Relaxed structures: Fm-3m NbN(100) on Fm-3m MgO(100)

1 cell of NbN(100) on 1 of MgO(100), with [01-1] along [011]; the film is strained by −5.0% and −5.0% in the plane and +2.0% along its normal. The learned potential PET-MAD placed the film on the substrate, for up to three pairs of terminations. DFT then relaxed up to 6 Å on each side of the interface, with the rest of the substrate held and the rest of the film rigid, and the same atoms of each slab alone.

The interface (9 Mg, 6 N, 6 Nb and 9 O atoms), relaxed in r2SCAN+rVV10:
30
Lattice="2.9591 0 0 0 2.9591 0 0 0 44.8" pbc="T T F"
Mg 2.956 0 7.103
O 1.477 1.479 7.087
Mg 1.477 1.479 9.191
O 2.956 2.958 9.21
O 1.478 1.479 11.303
Mg 2.957 2.959 11.286
O 0 0 13.386
Mg 1.48 1.48 13.386
Mg 0 0 15.478
O 1.48 1.48 15.478
O 0 0 17.57
Mg 1.48 1.48 17.57
Mg 0 0 19.672
O 1.48 1.48 19.673
O 0 0 21.773
Mg 1.479 1.48 21.776
Mg 0 0 23.872
O 1.479 1.48 23.887
N 2.959 0 26.002
Nb 1.479 1.48 26.317
Nb 0 0 28.299
N 1.479 1.48 28.565
N 0 0 30.526
Nb 1.479 1.48 31.117
Nb 0.002 0.001 33.333
N 1.482 1.48 33.335
N 0.004 2.958 35.534
Nb 1.483 1.479 35.82
Nb 0.008 2.951 37.753
N 1.488 1.473 38.088

The strained slab of Fm-3m NbN(100) alone (6 N and 6 Nb atoms), relaxed in r2SCAN+rVV10:
12
Lattice="2.9591 0 0 0 2.9591 0 0 0 25.6" pbc="T T F"
N 0.011 0 6.517
Nb 1.491 1.48 6.91
Nb 0.011 0.001 8.891
N 1.49 1.48 9.096
N 0.01 0.002 11.109
Nb 1.489 1.482 11.724
Nb 0.012 0.002 13.927
N 1.491 1.481 13.929
N 0.013 0 16.128
Nb 1.492 1.481 16.414
Nb 0.018 2.953 18.346
N 1.498 1.475 18.682
